Relaxed structures from a DFT study of these cases:
- Sc vacancy in ScAl (Pm-3m)
- interstitial Al in ScAl (Pm-3m)
- interstitial Sc in ScAl (Pm-3m)
- Al on Sc's site in ScAl (Pm-3m)
- Al vacancy in ScAl (Pm-3m)
- Sc on Al's site in ScAl (Pm-3m)

They can include metastable forms and reference structures, such as a clean host or a free molecule. Learned potentials proposed many of the starting structures, and made any amorphous part.

A periodic cell (Al108Sc109), relaxed in r2SCAN:
217
Lattice="10.1136 10.1136 10.1136 -10.1136 10.1136 -10.1136 -10.1136 10.1136 10.1136" pbc="T T T"
Sc -9.2 11.027 -8.428
Sc -8.431 11.796 -5.303
Sc -8.366 8.407 -5.166
Sc -11.82 11.861 -5.166
Al -6.775 10.139 -3.483
Al -10.088 13.452 -3.483
Al -6.746 13.481 -3.546
Al -3.375 6.739 -3.371
Al -13.488 16.852 -3.371
Al -3.375 16.852 -3.371
Sc -8.452 8.461 -1.763
Sc -5.095 8.459 -1.758
Sc -11.766 11.775 -1.763
Sc -8.431 11.796 -1.795
Sc -5.097 11.817 -1.763
Sc -11.768 15.132 -1.758
Sc -8.411 15.13 -1.763
Sc -1.82 18.407 -1.81
Sc -1.705 8.455 -1.702
Sc -1.695 11.778 -1.691
Sc -5.097 15.13 -1.724
Sc -1.74 15.083 -1.728
Sc -11.773 18.523 -1.702
Sc -8.449 18.533 -1.691
Sc -5.144 18.487 -1.728
Sc -1.707 1.748 -1.576
Sc -1.691 5.055 -1.621
Sc -18.479 18.52 -1.576
Sc -15.172 18.536 -1.621
Al -0.306 19.921 -0.231
Al -6.773 10.137 -0.056
Al -10.09 13.454 -0.056
Al -0.129 16.815 -0.107
Al -3.412 20.098 -0.107
Al -6.769 6.806 -0.046
Al -3.437 6.801 -0.044
Al -10.087 10.14 -0.03
Al -3.442 10.133 -0.046
Al -0.018 10.096 0.038
Al -3.423 13.446 -0.014
Al -13.421 13.458 -0.046
Al -6.776 13.451 -0.03
Al -0.048 13.465 0.013
Al -13.426 16.79 -0.044
Al -10.094 16.785 -0.046
Al -6.781 16.804 -0.014
Al -3.431 16.796 -0.043
Al -10.132 20.209 0.038
Al -6.762 20.179 0.013
Al -0.056 6.828 0.051
Al -13.399 20.171 0.051
Al 0.009 3.355 0.244
Al -16.872 20.236 0.244
Sc -5.112 5.144 1.686
Sc -1.768 5.132 1.686
Sc -8.42 8.468 1.686
Sc -5.106 8.47 1.686
Sc -1.78 8.476 1.686
Sc -11.76 11.808 1.686
Sc -8.431 11.796 1.686
Sc -5.103 11.784 1.686
Sc -1.739 11.78 1.686
Sc 1.682 11.796 1.686
Sc -15.083 15.115 1.686
Sc -11.757 15.121 1.686
Sc -8.443 15.124 1.686
Sc -5.099 15.128 1.686
Sc -1.743 15.149 1.686
Sc 1.608 15.164 1.686
Sc 1.57 18.333 1.686
Sc -11.751 18.447 1.686
Sc -15.095 18.459 1.686
Sc -8.447 18.488 1.686
Sc -5.078 18.484 1.686
Sc -1.766 18.461 1.686
Sc -5.063 21.835 1.686
Sc -1.895 21.797 1.686
Sc -8.432 21.909 1.686
Al 0.009 3.355 3.128
Al -16.872 20.236 3.128
Al -0.056 6.828 3.321
Al -0.018 10.096 3.333
Al -13.399 20.171 3.321
Al -10.132 20.209 3.333
Al -6.769 6.806 3.418
Al -3.437 6.801 3.415
Al -10.087 10.14 3.401
Al -6.773 10.137 3.427
Al -3.442 10.133 3.418
Al -3.423 13.446 3.385
Al -13.421 13.458 3.418
Al -10.09 13.454 3.427
Al -6.776 13.451 3.401
Al -0.048 13.465 3.358
Al -13.426 16.79 3.415
Al -10.094 16.785 3.418
Al -6.781 16.804 3.385
Al -3.431 16.796 3.414
Al -6.762 20.179 3.358
Al -0.129 16.815 3.478
Al -3.412 20.098 3.478
Al -0.306 19.921 3.602
Sc 1.616 5.071 4.947
Sc -15.156 21.843 4.947
Sc -1.691 5.055 4.993
Sc 1.682 8.454 5.023
Sc 1.682 11.796 5.016
Sc 1.682 15.137 5.023
Sc -15.172 18.536 4.993
Sc -11.773 21.909 5.023
Sc -8.432 21.909 5.016
Sc -5.09 21.909 5.023
Sc -8.452 8.461 5.134
Sc -5.095 8.459 5.129
Sc -1.705 8.455 5.073
Sc -11.766 11.775 5.134
Sc -5.097 11.817 5.134
Sc -1.695 11.778 5.063
Sc 5.059 11.813 5.062
Sc -11.768 15.132 5.129
Sc -8.411 15.13 5.134
Sc -5.097 15.13 5.095
Sc -1.74 15.083 5.099
Sc 5.069 15.137 5.073
Sc -11.773 18.523 5.073
Sc -8.449 18.533 5.063
Sc -5.144 18.487 5.099
Sc -8.414 25.286 5.062
Sc -5.091 25.296 5.073
Sc -8.431 11.796 5.166
Sc -1.82 18.407 5.181
Al -0.003 20.224 6.567
Al 0.013 6.741 6.698
Al 3.311 6.745 6.668
Al 0.02 10.133 6.742
Al 3.334 10.144 6.742
Al 0.03 13.447 6.742
Al 3.344 13.458 6.742
Al 0.054 16.846 6.668
Al 3.351 16.85 6.698
Al -3.375 16.852 6.742
Al -13.486 20.24 6.698
Al -10.094 20.247 6.742
Al -6.78 20.257 6.742
Al -3.381 20.281 6.668
Al -13.482 23.538 6.668
Al -10.083 23.561 6.742
Al -6.769 23.572 6.742
Al -3.377 23.578 6.698
Al -3.372 10.126 6.787
Al 6.733 10.167 6.816
Al -3.369 13.424 6.816
Al 6.736 13.465 6.787
Al -10.101 16.855 6.787
Al -6.803 16.859 6.816
Al -10.06 26.96 6.816
Al -6.762 26.963 6.787
Al -6.775 10.139 6.854
Al -10.088 13.452 6.854
Al -6.746 13.481 6.917
Sc -4.929 15.298 8.304
Sc -1.605 15.218 8.386
Sc 1.7 15.172 8.422
Sc 5.023 15.182 8.411
Sc -5.01 18.622 8.386
Sc -1.652 18.575 8.39
Sc -5.055 21.927 8.422
Sc -5.045 25.25 8.411
Sc -5.042 11.73 8.538
Sc -1.659 11.795 8.462
Sc 1.682 11.796 8.469
Sc 5.023 11.796 8.461
Sc -8.497 15.185 8.538
Sc -8.432 18.568 8.462
Sc -8.432 21.909 8.469
Sc -8.432 25.251 8.461
Sc -8.431 11.796 8.674
Al -6.443 13.784 9.883
Al -3.337 13.607 10.007
Al -6.62 16.89 10.007
Al 0.013 13.525 10.127
Al -3.319 16.908 10.07
Al 0.032 16.901 10.1
Al -6.702 20.24 10.127
Al -3.326 20.259 10.1
Al 3.382 13.495 10.152
Al 6.65 13.533 10.164
Al -6.732 23.609 10.152
Al -6.694 26.877 10.164
Sc -4.855 11.908 11.799
Sc -1.687 11.869 11.799
Sc -7.662 12.565 11.799
Sc -4.983 15.244 11.799
Sc -1.671 15.221 11.799
Sc 1.698 15.216 11.799
Sc -8.319 15.372 11.799
Sc -8.358 18.54 11.799
Sc -5.007 18.556 11.799
Sc -1.65 18.577 11.799
Sc -5.011 21.925 11.799
Al 3.382 13.495 13.446
Al 6.65 13.533 13.434
Al -6.732 23.609 13.446
Al -6.694 26.877 13.434
Al 0.013 13.525 13.472
Al -3.319 16.908 13.528
Al 0.032 16.901 13.498
Al -6.702 20.24 13.472
Al -3.326 20.259 13.498
Al -3.337 13.607 13.592
Al -6.62 16.89 13.592
Al -6.443 13.784 13.716
Sc -1.605 15.218 15.213
Sc -5.01 18.622 15.213
Sc -1.652 18.575 15.209
Sc -4.929 15.298 15.294
Al -0.003 20.224 17.031

A periodic cell (Al108Sc109), relaxed in r2SCAN:
217
Lattice="10.1136 10.1136 10.1136 -10.1136 10.1136 -10.1136 -10.1136 10.1136 10.1136" pbc="T T T"
Al -10.106 10.184 -6.847
Al -13.478 13.533 -6.691
Al -10.155 13.484 -6.731
Sc -8.459 8.495 -5.081
Sc -8.438 15.159 -5.054
Sc -5.048 8.403 -5.041
Sc -8.404 11.83 -5.042
Sc -5.028 11.813 -5.019
Sc -11.785 15.184 -5.024
Al -6.736 10.11 -3.375
Al -10.134 13.457 -3.362
Al -3.359 13.507 -3.352
Al -6.745 16.825 -3.36
Al -13.492 16.859 -3.362
Al -10.109 16.87 -3.352
Al -10.089 10.158 -3.337
Al -6.71 13.52 -3.341
Sc -1.687 5.035 -1.654
Sc -5.112 5.156 -1.743
Sc -5.059 8.423 -1.696
Sc -1.683 8.429 -1.666
Sc -8.399 11.809 -1.672
Sc -5.048 11.795 -1.677
Sc -1.701 11.788 -1.681
Sc -11.797 15.17 -1.675
Sc -8.447 15.154 -1.69
Sc -18.474 18.483 -1.724
Sc -11.804 18.524 -1.674
Sc -5.04 18.464 -1.655
Sc -5.006 15.201 -1.632
Sc -1.687 15.174 -1.638
Al -3.391 6.743 -0.002
Al 0 6.733 0.005
Al -6.753 6.768 0.038
Al -10.104 10.112 -0.013
Al -6.742 10.087 -0.001
Al -3.373 10.113 0.016
Al -13.473 13.482 0.02
Al -10.119 13.464 0.001
Al -6.732 13.499 -0.003
Al -3.367 13.466 0.035
Al -16.806 16.809 -0.026
Al -13.505 16.845 0.012
Al -6.777 16.802 0.014
Al -10.081 16.865 0.01
Al -16.954 20.222 0.005
Sc 0.024 20.152 0.075
Al -3.253 16.867 0.191
Al -2.701 19.535 0.692
Sc -1.715 5.004 1.622
Sc -8.378 18.613 1.614
Sc -5.127 18.597 1.63
Sc 1.672 5.032 1.691
Sc -5.05 8.43 1.706
Sc -1.688 8.422 1.681
Sc 1.673 8.41 1.681
Sc -8.42 11.789 1.684
Sc -5.075 11.781 1.688
Sc -1.66 11.804 1.703
Sc 1.686 11.805 1.7
Sc -8.437 15.138 1.702
Sc -1.621 15.076 1.736
Sc -11.775 15.185 1.676
Sc -5.065 15.151 1.709
Sc -18.442 18.481 1.746
Sc -15.185 18.547 1.68
Sc -11.793 18.556 1.671
Sc -11.804 21.901 1.703
Sc -18.474 21.951 1.744
Sc -5.04 21.882 1.763
Sc -1.298 18.12 2.107
Al -0.03 6.704 3.344
Al -13.478 16.881 3.346
Al -10.061 16.914 3.313
Al -6.768 16.887 3.34
Al -3.347 6.706 3.355
Al -6.747 6.754 3.388
Al -6.752 10.106 3.397
Al -3.352 10.131 3.366
Al 0 10.101 3.372
Al -13.426 13.492 3.368
Al -10.123 13.453 3.38
Al -6.747 13.455 3.391
Al -3.402 13.453 3.382
Al 0.065 13.487 3.441
Al 3.309 13.536 3.355
Al 3.377 16.805 3.422
Al -3.441 16.867 3.36
Al -3.253 20.036 3.36
Al -13.505 20.215 3.382
Al -10.081 20.217 3.363
Al -6.777 20.213 3.425
Al -16.806 20.253 3.418
Al -13.492 23.589 3.368
Al -10.109 23.579 3.357
Al -6.745 23.587 3.403
Al 0.199 16.648 3.579
Sc -5.025 8.424 5.038
Sc -1.693 8.413 5.043
Sc 1.674 8.395 5.041
Sc -11.755 15.225 5.003
Sc -8.429 15.189 5.039
Sc -1.751 15.19 5.037
Sc -11.775 18.551 5.042
Sc -5.006 21.86 5.026
Sc -11.785 25.251 5.043
Sc -5.054 5.058 5.056
Sc 5.043 8.423 5.056
Sc 1.703 11.739 5.076
Sc -8.443 11.786 5.078
Sc -5.051 11.784 5.069
Sc -1.67 11.804 5.063
Sc -15.124 15.173 5.054
Sc -5.08 15.171 5.056
Sc 1.713 15.155 5.073
Sc -8.437 18.525 5.089
Sc -5.065 18.518 5.076
Sc -11.797 21.902 5.057
Sc -8.447 21.917 5.073
Sc -1.687 21.865 5.053
Sc -8.438 25.281 5.068
Sc -1.621 18.491 5.152
Al 3.213 13.654 6.574
Al -6.687 6.731 6.722
Al -6.719 10.099 6.721
Al -3.359 10.108 6.746
Al -0.019 10.068 6.737
Al 3.385 10.068 6.747
Al -13.428 13.548 6.679
Al -10.118 13.515 6.712
Al -6.735 13.504 6.723
Al -3.384 13.489 6.738
Al -0.007 13.546 6.681
Al 0.065 16.786 6.74
Al -13.426 16.859 6.735
Al 3.309 16.873 6.691
Al -13.473 20.207 6.745
Al -6.732 20.23 6.729
Al -6.71 23.568 6.707
Al -3.359 23.579 6.72
Al -13.478 26.918 6.694
Al -10.155 26.959 6.743
Al 6.561 10.242 6.757
Al -10.123 16.847 6.774
Al -6.747 16.836 6.772
Al -3.402 16.845 6.774
Al -10.119 20.226 6.763
Al -3.367 20.192 6.762
Al -10.134 23.589 6.77
Al -10.086 10.1 6.869
Sc 4.73 12.183 8.044
Sc -5.049 8.442 8.441
Sc 1.7 8.441 8.435
Sc 8.321 8.432 8.364
Sc -11.798 11.835 8.392
Sc -8.382 11.831 8.396
Sc -5.066 11.791 8.437
Sc -1.684 11.824 8.404
Sc 1.598 11.861 8.366
Sc -8.443 15.15 8.441
Sc -5.051 15.158 8.443
Sc -1.67 15.165 8.423
Sc -8.42 18.543 8.438
Sc -5.075 18.539 8.446
Sc -1.66 18.524 8.423
Sc 1.686 18.528 8.422
Sc -8.399 21.899 8.418
Sc -5.048 21.904 8.432
Sc -1.701 21.908 8.439
Sc -5.028 25.246 8.414
Sc -8.404 25.27 8.397
Sc 1.703 15.151 8.489
Al 6.106 10.739 9.488
Al 3.417 10.297 9.93
Al 6.561 13.47 9.985
Al -10.106 27.074 10.043
Al -3.354 10.124 10.103
Al -0.018 10.144 10.083
Al -10.086 13.358 10.127
Al -6.719 13.506 10.129
Al -3.359 13.481 10.12
Al -6.752 16.83 10.121
Al -3.352 16.861 10.096
Al 0 16.855 10.126
Al -10.104 20.24 10.115
Al -6.742 20.228 10.14
Al -3.373 20.211 10.114
Al -10.089 23.564 10.069
Al -6.736 23.602 10.117
Al -0.019 13.49 10.159
Al 3.385 13.48 10.159
Sc -8.459 25.308 11.732
Sc -5.049 11.786 11.785
Sc 1.7 11.792 11.786
Sc 8.321 11.864 11.795
Sc -5.025 15.189 11.803
Sc -1.693 15.184 11.815
Sc 1.674 15.186 11.833
Sc 5.043 15.171 11.805
Sc -5.05 18.521 11.797
Sc -1.688 18.546 11.805
Sc 1.673 18.546 11.817
Sc -5.059 21.923 11.804
Sc -1.683 21.894 11.798
Sc -5.048 25.268 11.824
Al -6.687 13.505 13.496
Al -6.747 16.839 13.473
Al -3.347 16.872 13.521
Al -0.03 16.884 13.523
Al -6.753 20.189 13.459
Al -3.391 20.23 13.484
Al 0 20.222 13.494
Sc -5.112 21.97 15.071
Sc -5.054 15.171 15.169
Sc 1.672 18.536 15.195
Sc -1.715 18.605 15.223
Sc -1.687 21.881 15.192

A periodic cell (Al108Sc109, net moment 1.5 μB), relaxed in r2SCAN:
217
Lattice="10.1136 10.1136 10.1136 -10.1136 10.1136 -10.1136 -10.1136 10.1136 10.1136" pbc="T T T"
Al -10.107 10.186 -6.837
Al -10.154 13.481 -6.734
Sc -8.458 8.493 -5.079
Sc -8.437 15.158 -5.055
Sc -5.049 8.403 -5.041
Sc -8.402 11.831 -5.04
Sc -5.029 11.813 -5.02
Sc -11.785 15.182 -5.027
Al -6.735 10.109 -3.374
Al -10.133 13.457 -3.362
Al -3.361 13.507 -3.353
Al -6.744 16.825 -3.359
Al -13.491 16.858 -3.363
Al -10.11 16.869 -3.354
Al -10.089 10.159 -3.338
Al -6.708 13.521 -3.341
Sc -1.686 5.037 -1.655
Sc -5.111 5.155 -1.741
Sc -5.059 8.423 -1.696
Sc -1.683 8.43 -1.667
Sc -8.398 11.809 -1.672
Sc -5.048 11.795 -1.677
Sc -1.701 11.788 -1.681
Sc -11.797 15.17 -1.675
Sc -8.447 15.154 -1.691
Sc -18.475 18.483 -1.719
Sc -11.803 18.523 -1.674
Sc -5.04 18.466 -1.651
Sc -5.006 15.202 -1.632
Sc -1.69 15.173 -1.641
Al -3.391 6.744 -0.002
Al -0.001 6.734 0.005
Al -6.754 6.768 0.038
Al -10.104 10.113 -0.012
Al -6.742 10.087 -0.001
Al -3.374 10.113 0.015
Al -13.474 13.483 0.02
Al -10.119 13.465 0.001
Al -6.731 13.5 -0.003
Al -3.367 13.465 0.035
Al -16.806 16.809 -0.025
Al -13.504 16.844 0.012
Al -6.779 16.801 0.013
Al -10.081 16.863 0.01
Al -16.952 20.222 0.005
Sc 0.022 20.155 0.072
Al -3.252 16.866 0.192
Al -2.712 19.532 0.695
Sc -1.715 5.005 1.623
Sc -8.379 18.612 1.615
Sc -5.131 18.592 1.635
Sc 1.672 5.034 1.691
Sc -5.05 8.43 1.706
Sc -1.688 8.423 1.681
Sc 1.673 8.411 1.681
Sc -8.42 11.79 1.684
Sc -5.075 11.781 1.688
Sc -1.66 11.803 1.703
Sc 1.686 11.806 1.699
Sc -8.437 15.138 1.702
Sc -1.622 15.074 1.736
Sc -11.775 15.184 1.677
Sc -5.064 15.152 1.709
Sc -18.442 18.478 1.75
Sc -15.183 18.547 1.681
Sc -11.792 18.556 1.671
Sc -18.475 21.947 1.744
Sc -11.803 21.901 1.704
Sc -5.04 21.878 1.761
Sc -1.294 18.124 2.103
Al -0.03 6.705 3.344
Al -13.477 16.88 3.347
Al -10.062 16.913 3.314
Al -6.769 16.884 3.343
Al -3.367 3.418 3.419
Al -3.348 6.707 3.355
Al -6.746 6.754 3.388
Al -6.751 10.105 3.396
Al -3.353 10.131 3.367
Al 0.001 10.101 3.373
Al -13.427 13.493 3.369
Al -10.122 13.454 3.38
Al -6.746 13.456 3.392
Al -3.402 13.452 3.383
Al 0.064 13.486 3.441
Al 3.31 13.536 3.356
Al 3.378 16.805 3.423
Al -3.438 16.867 3.36
Al -3.252 20.035 3.361
Al -13.504 20.215 3.383
Al -10.081 20.217 3.364
Al -6.779 20.214 3.426
Al -16.806 20.253 3.418
Al -13.491 23.59 3.37
Al -10.11 23.581 3.358
Al -6.744 23.586 3.402
Al 0.196 16.649 3.578
Sc -5.026 8.424 5.039
Sc -1.693 8.413 5.043
Sc 1.674 8.394 5.041
Sc -11.755 15.223 5.004
Sc -8.429 15.188 5.039
Sc -1.752 15.189 5.038
Sc -11.775 18.55 5.043
Sc -5.006 21.859 5.025
Sc -11.785 25.254 5.045
Sc -5.054 5.059 5.056
Sc 5.043 8.424 5.056
Sc 1.703 11.739 5.076
Sc -8.442 11.785 5.076
Sc -5.052 11.784 5.07
Sc -1.671 11.803 5.063
Sc -15.124 15.173 5.055
Sc -5.079 15.171 5.056
Sc 1.712 15.156 5.071
Sc -8.437 18.526 5.089
Sc -5.064 18.518 5.076
Sc -11.797 21.903 5.057
Sc -8.447 21.919 5.073
Sc -1.69 21.868 5.055
Sc -8.437 25.282 5.069
Sc -1.622 18.491 5.153
Al 3.213 13.654 6.573
Al -6.688 6.733 6.723
Al -6.721 10.097 6.724
Al -3.358 10.108 6.747
Al -0.019 10.068 6.737
Al 3.384 10.067 6.747
Al -13.43 13.548 6.679
Al -10.115 13.516 6.711
Al -6.736 13.504 6.723
Al -3.384 13.488 6.739
Al -0.006 13.546 6.681
Al 0.064 16.786 6.741
Al -13.427 16.859 6.734
Al 3.31 16.872 6.692
Al -13.474 20.207 6.744
Al -6.731 20.23 6.728
Al -6.708 23.568 6.706
Al -3.361 23.58 6.721
Al -10.154 26.962 6.746
Al 6.563 10.242 6.758
Al -10.122 16.848 6.774
Al -6.746 16.836 6.772
Al -3.402 16.844 6.775
Al -10.119 20.227 6.763
Al -3.367 20.192 6.762
Al -10.133 23.589 6.77
Al -10.085 10.098 6.867
Sc 4.727 12.183 8.044
Sc -5.048 8.441 8.441
Sc 1.699 8.44 8.435
Sc 8.321 8.432 8.367
Sc -11.796 11.84 8.387
Sc -8.384 11.831 8.397
Sc -5.065 11.791 8.437
Sc -1.682 11.823 8.404
Sc 1.598 11.861 8.366
Sc -8.442 15.151 8.442
Sc -5.052 15.157 8.443
Sc -1.671 15.164 8.424
Sc -8.42 18.543 8.437
Sc -5.075 18.539 8.446
Sc -1.66 18.524 8.424
Sc 1.686 18.528 8.421
Sc -8.398 21.899 8.418
Sc -5.048 21.904 8.432
Sc -1.701 21.908 8.439
Sc -5.029 25.247 8.414
Sc -8.402 25.268 8.396
Sc 1.703 15.151 8.488
Al 6.111 10.743 9.484
Al 3.416 10.297 9.931
Al 6.563 13.469 9.986
Al -10.107 27.064 10.041
Al -3.353 10.124 10.103
Al -0.018 10.143 10.084
Al -10.085 13.36 10.129
Al -6.721 13.503 10.13
Al -3.358 13.48 10.119
Al -6.751 16.832 10.122
Al -3.353 16.86 10.096
Al 0.001 16.854 10.126
Al -10.104 20.24 10.114
Al -6.742 20.228 10.14
Al -3.374 20.212 10.114
Al -10.089 23.565 10.068
Al -6.735 23.601 10.118
Al -0.019 13.49 10.159
Al 3.384 13.48 10.16
Sc -8.458 25.306 11.734
Sc -5.048 11.786 11.786
Sc 1.699 11.792 11.787
Sc 8.321 11.86 11.795
Sc -5.026 15.188 11.803
Sc -1.693 15.184 11.815
Sc 1.674 15.186 11.833
Sc 5.043 15.171 11.803
Sc -5.05 18.522 11.797
Sc -1.688 18.546 11.804
Sc 1.673 18.547 11.816
Sc -5.059 21.923 11.805
Sc -1.683 21.894 11.797
Sc -5.049 25.268 11.824
Al -6.688 13.504 13.494
Al -6.746 16.84 13.473
Al -3.348 16.872 13.521
Al -0.03 16.883 13.522
Al -6.754 20.19 13.459
Al -3.391 20.23 13.483
Al -0.001 20.222 13.493
Sc -5.111 21.969 15.072
Sc -5.054 15.171 15.168
Sc 1.672 18.536 15.193
Sc -1.715 18.604 15.222
Sc -1.686 21.882 15.191
Al -3.367 16.808 16.809

A periodic cell (Al109Sc108), relaxed in r2SCAN:
217
Lattice="10.1136 10.1136 10.1136 -10.1136 10.1136 -10.1136 -10.1136 10.1136 10.1136" pbc="T T T"
Al -10.114 10.309 -6.786
Sc -5.057 5.056 -5.058
Sc -8.458 8.487 -5.118
Sc -8.377 11.824 -5.027
Al -10.114 10.139 -3.374
Al -6.716 10.07 -3.395
Al -10.114 13.463 -3.363
Al -6.71 13.513 -3.381
Al -3.402 13.492 -3.399
Sc -8.432 8.448 -1.685
Sc -5.057 8.416 -1.698
Sc -1.682 8.428 -1.665
Sc -8.399 11.787 -1.699
Sc -5.056 11.807 -1.696
Sc -1.713 11.809 -1.675
Sc -1.735 15.139 -1.71
Sc -15.158 15.174 -1.655
Sc -11.799 15.157 -1.698
Sc -8.428 15.157 -1.698
Sc -5.069 15.174 -1.655
Sc -1.655 4.995 -1.626
Al -3.398 6.718 -0.044
Al 0 6.739 0.026
Al -10.114 10.113 -0.002
Al -6.717 10.112 -0.001
Al -3.397 10.112 -0.001
Al 0 10.112 0
Al -10.114 13.448 -0.033
Al -13.477 13.478 0.006
Al -6.75 13.478 0.006
Al -3.397 13.506 0.042
Al -13.447 16.818 0.029
Al -10.114 16.838 -0.017
Al -6.78 16.818 0.029
Al -16.759 16.832 0.082
Al -3.468 16.832 0.082
Al 0 3.327 0.195
Al 0 0.809 0.809
Sc -18.587 18.713 1.515
Sc -1.64 18.713 1.515
Sc -1.656 15.23 1.625
Sc -1.736 5.087 1.71
Sc -8.401 8.439 1.696
Sc -5.057 8.418 1.693
Sc -1.714 8.415 1.674
Sc -8.431 11.778 1.682
Sc -5.057 11.809 1.695
Sc -1.682 11.795 1.664
Sc -11.761 15.13 1.693
Sc -8.466 15.13 1.693
Sc -15.091 18.525 1.701
Sc -11.768 18.53 1.695
Sc -8.459 18.53 1.695
Sc -5.136 18.525 1.701
Sc -15.118 15.149 1.755
Sc -5.109 15.149 1.755
Al 0 3.334 3.334
Al 0 6.751 3.35
Al 0 10.081 3.334
Al -3.312 13.518 3.333
Al 0 13.516 3.31
Al 3.312 13.518 3.333
Al -16.896 16.925 3.301
Al -3.332 16.925 3.301
Al 0 16.957 3.268
Al -6.712 6.714 3.379
Al -3.404 6.733 3.399
Al -3.363 10.12 3.365
Al 3.363 10.12 3.365
Al -6.717 10.155 3.392
Al -13.425 13.447 3.405
Al -10.114 13.424 3.402
Al -6.802 13.447 3.405
Al -13.395 16.825 3.399
Al -10.114 16.817 3.408
Al -6.832 16.825 3.399
Al -16.757 20.144 3.396
Al -3.47 20.144 3.396
Al -13.446 20.196 3.407
Al -10.114 20.241 3.387
Al -6.781 20.196 3.407
Sc -1.653 5.042 5.042
Sc 1.653 5.042 5.042
Sc -8.379 8.403 5.025
Sc -1.686 8.415 5.044
Sc 1.686 8.415 5.044
Sc -1.648 11.807 5.017
Sc 1.648 11.807 5.017
Sc -5.005 11.869 5.036
Sc 5.005 11.869 5.036
Sc -1.662 15.227 4.997
Sc 1.662 15.227 4.997
Sc -1.655 18.601 4.995
Sc -5.045 8.459 5.06
Sc 5.045 8.459 5.06
Sc -8.458 11.739 5.116
Sc -11.776 15.111 5.114
Sc -8.451 15.111 5.114
Sc -5.057 15.169 5.056
Sc -15.117 18.47 5.076
Sc -11.761 18.531 5.095
Sc -8.466 18.531 5.095
Sc -5.11 18.47 5.076
Sc -15.156 21.88 5.053
Sc -11.799 21.923 5.068
Sc -8.429 21.923 5.068
Sc -5.071 21.88 5.053
Sc -1.736 21.937 5.087
Al -6.596 6.625 6.625
Al 6.596 6.625 6.625
Al -3.361 6.702 6.702
Al 0 6.74 6.74
Al 3.361 6.702 6.702
Al -3.334 10.143 6.705
Al 0 10.097 6.725
Al 3.334 10.143 6.705
Al -6.645 10.195 6.718
Al 6.645 10.195 6.718
Al -3.281 13.513 6.711
Al 0 13.521 6.703
Al 3.281 13.513 6.711
Al -3.311 16.892 6.706
Al 0 16.915 6.708
Al 3.311 16.892 6.706
Al -13.475 20.218 6.748
Al -6.752 20.218 6.748
Al -3.398 20.183 6.718
Al -6.712 23.606 6.714
Al -3.404 23.626 6.733
Al -10.114 13.382 6.843
Al -6.782 13.414 6.812
Al 6.782 13.414 6.812
Al -13.425 16.819 6.779
Al -10.114 16.822 6.801
Al -6.803 16.819 6.779
Al -10.114 20.256 6.778
Al -10.114 23.588 6.763
Sc -8.048 8.207 8.207
Sc 8.048 8.207 8.207
Sc -4.966 8.403 8.403
Sc -1.686 8.418 8.418
Sc 1.686 8.418 8.418
Sc 4.966 8.403 8.403
Sc -4.978 11.814 8.411
Sc -1.655 11.809 8.416
Sc 1.655 11.809 8.416
Sc 4.978 11.814 8.411
Sc -5.003 15.19 8.356
Sc -1.647 15.208 8.418
Sc 1.647 15.208 8.418
Sc 5.003 15.19 8.356
Sc -8.432 18.542 8.448
Sc -5.057 18.53 8.416
Sc -1.682 18.562 8.428
Sc -8.401 21.923 8.439
Sc -5.057 21.92 8.418
Sc -1.714 21.901 8.415
Sc -8.379 25.252 8.403
Sc -8.458 15.109 8.487
Sc -8.473 11.629 8.599
Sc 8.473 11.629 8.599
Al -10.114 27.013 9.92
Al -6.643 13.509 10.031
Al 6.643 13.509 10.031
Al -6.611 10.112 10.112
Al -3.338 10.112 10.112
Al 0 10.112 10.112
Al 3.338 10.112 10.112
Al 6.611 10.112 10.112
Al -3.333 13.521 10.082
Al 0 13.501 10.128
Al 3.333 13.521 10.082
Al -6.716 16.832 10.07
Al -3.362 16.861 10.105
Al 0 16.891 10.143
Al 3.362 16.861 10.105
Al -6.717 20.226 10.112
Al -3.397 20.226 10.112
Al -10.114 23.599 10.088
Al -6.717 23.62 10.155
Sc -8.458 25.343 11.739
Sc -4.965 11.821 11.821
Sc -1.686 11.806 11.806
Sc 1.686 11.806 11.806
Sc 4.965 11.821 11.821
Sc -8.377 15.2 11.824
Sc -5.042 15.166 11.767
Sc -1.685 15.182 11.809
Sc 1.685 15.182 11.809
Sc 5.042 15.166 11.767
Sc -8.399 18.529 11.787
Sc -5.056 18.532 11.807
Sc -1.713 18.552 11.809
Sc -8.431 21.909 11.778
Sc -5.057 21.922 11.809
Sc -1.682 21.891 11.795
Sc -8.046 12.018 12.018
Sc 8.046 12.018 12.018
Al -3.36 13.522 13.522
Al 0 13.484 13.484
Al 3.36 13.522 13.522
Al -6.71 16.847 13.513
Al -3.402 16.828 13.492
Al 0 16.876 13.474
Al 0 20.202 13.485
Al -3.397 20.269 13.506
Al -6.593 13.6 13.6
Al 6.593 13.6 13.6
Sc -1.735 18.517 15.139
Sc -5.055 15.169 15.169
Sc -1.653 15.182 15.182
Sc 1.653 15.182 15.182
Sc 5.055 15.169 15.169
Sc -1.656 21.852 15.23
Al 0 16.89 16.89
Al 0 20.033 16.9
Al 0 19.418 19.418
